Relaxed structures from a DFT study of these cases:
- Ag in place of one Ta atom 1.3 Å below the Al-terminated Al3Ta(110) surface
- Ag in place of one Ta atom 4.0 Å below the Al-terminated Al3Ta(110) surface

They can include metastable forms, forms that only their symmetry keeps from distorting, and reference structures, such as a clean host or a free molecule. Many lattices were held, and may come from another functional. Learned potentials proposed many of the starting structures, and made any amorphous part.

A slab (1 Ag, 42 Al and 11 Ta atoms), relaxed in rev-vdW-DF2 with the first 18 atoms held:
54
Lattice="8.5481 0 0 -4.2741 8.1571 0 0 0 24.4" pbc="T T F"
Al 2.137 1.359 5.5
Al 6.411 1.359 5.5
Al -2.137 4.079 5.5
Al 2.137 4.079 5.5
Al -2.137 6.798 5.5
Al 2.137 6.798 5.5
Ta 0 0 6.859
Al 4.274 0 6.859
Al 0 2.719 6.859
Ta 4.274 2.719 6.859
Ta 0 5.438 6.859
Al 4.274 5.438 6.859
Al 2.137 1.359 8.219
Al 6.411 1.359 8.219
Al -2.137 4.079 8.219
Al 2.137 4.079 8.219
Al -2.137 6.798 8.219
Al 2.137 6.798 8.219
Ta 4.274 0.009 9.597
Ta 0 2.71 9.597
Al 4.274 2.727 9.581
Al 0 5.438 9.599
Ta 4.274 5.438 9.625
Al 4.274 8.149 9.581
Al 2.137 1.36 10.936
Al 6.411 1.36 10.936
Al 2.147 4.085 10.948
Al 6.401 4.085 10.948
Al -2.147 6.791 10.949
Al 2.147 6.791 10.948
Al 4.274 0.007 12.301
Al 0 2.712 12.301
Ta 4.274 2.734 12.285
Ta 0 5.438 12.328
Ta 4.274 8.143 12.285
Al 4.274 5.438 12.501
Al 2.137 1.36 13.615
Al 6.411 1.36 13.615
Al 2.135 4.053 13.664
Al 6.413 4.053 13.664
Al -2.136 6.824 13.665
Al 2.135 6.824 13.665
Ta 4.274 0.017 14.991
Ta 0 2.704 14.99
Al 4.274 2.846 15.18
Al 0 5.439 15.17
Al 4.274 8.033 15.181
Al 2.137 1.361 16.237
Al 6.411 1.361 16.237
Al -1.991 4.068 16.444
Al 1.991 4.068 16.444
Ag 4.274 5.441 16.36
Al -1.99 6.811 16.445
Al 1.989 6.811 16.445

A slab (1 Ag, 42 Al and 11 Ta atoms), relaxed in rev-vdW-DF2 with the first 18 atoms held:
54
Lattice="8.5481 0 0 -4.2741 8.1571 0 0 0 24.4" pbc="T T F"
Al 2.137 1.359 5.5
Al 6.411 1.359 5.5
Al -2.137 4.079 5.5
Al 2.137 4.079 5.5
Al -2.137 6.798 5.5
Al 2.137 6.798 5.5
Ta 0 0 6.859
Al 4.274 0 6.859
Al 0 2.719 6.859
Ta 4.274 2.719 6.859
Ta 0 5.438 6.859
Al 4.274 5.438 6.859
Al 2.137 1.359 8.219
Al 6.411 1.359 8.219
Al -2.137 4.079 8.219
Al 2.137 4.079 8.219
Al -2.137 6.798 8.219
Al 2.137 6.798 8.219
Ta 4.274 0 9.649
Ta 0 2.715 9.613
Al 4.274 2.722 9.583
Al 0 5.436 9.583
Ta 4.274 5.443 9.613
Al 0 0 9.666
Al 2.134 1.378 10.935
Al 6.414 1.378 10.935
Al -2.14 6.779 10.935
Al 2.14 6.78 10.935
Al -2.137 4.079 10.951
Al 2.137 4.079 10.951
Al 4.273 0 12.337
Al 0 2.695 12.329
Ta 4.274 2.692 12.312
Ta 0 5.467 12.312
Al 4.273 5.464 12.329
Ag 0 0.002 12.799
Al 2.183 1.395 13.719
Al 6.366 1.395 13.718
Al -2.137 4.08 13.657
Al 2.137 4.08 13.657
Al -2.092 6.765 13.718
Al 2.092 6.765 13.718
Ta 4.274 0.001 15.017
Ta 0 2.72 15.051
Ta 4.274 5.439 15.051
Al 4.273 2.739 15.272
Al -0.001 5.42 15.273
Al 0 0.001 15.574
Al 2.166 1.364 16.349
Al 6.381 1.364 16.349
Al 2.136 4.08 16.305
Al 6.41 4.079 16.305
Al -2.108 6.795 16.349
Al 2.108 6.795 16.349
